Relaxed crystal structures

BaBiO3 (C2/m), relaxed in r2SCANh:
{"group": "C2/m", "cell": {"a": 10.61, "b": 6.132, "c": 6.187, "beta": 125.31}, "sites": [["Ba", "4i", 0.2488, 0, 0.7426], ["Bi", "2a", 0, 0, 0], ["Bi", "2d", 0, 0.5, 0.5], ["O", "4i", 0.2617, 0, 0.1916], ["O", "8j", 0.0384, 0.2587, 0.301]]}

Sc5Ni2Bi (I4/mcm), relaxed in r2SCAN:
{"group": "I4/mcm", "cell": {"a": 7.211, "c": 12.736}, "sites": [["Sc", "4c", 0, 0, 0], ["Sc", "16l", 0.1583, 0.6583, 0.1285], ["Ni", "8h", 0.3697, 0.8697, 0], ["Bi", "4a", 0, 0, 0.25]]}

Lu5Pd2Bi (I4/mcm), relaxed in r2SCAN:
{"group": "I4/mcm", "cell": {"a": 7.611, "c": 13.42}, "sites": [["Lu", "4c", 0, 0, 0], ["Lu", "16l", 0.1535, 0.6535, 0.141], ["Pd", "8h", 0.3615, 0.8615, 0], ["Bi", "4a", 0, 0, 0.25]]}

BiHgO3 (R-3c), relaxed in r2SCAN:
{"group": "R-3c", "cell": {"a": 5.845, "c": 15.037}, "sites": [["Bi", "6b", 0, 0, 0], ["Hg", "6a", 0, 0, 0.25], ["O", "18e", 0.3775, 0, 0.25]]}

BiAs (R3m), relaxed in r2SCAN:
{"group": "R3m", "cell": {"a": 4.194, "c": 11.28}, "sites": [["Bi", "3a", 0, 0, 0], ["As", "3a", 0, 0, 0.4609]]}
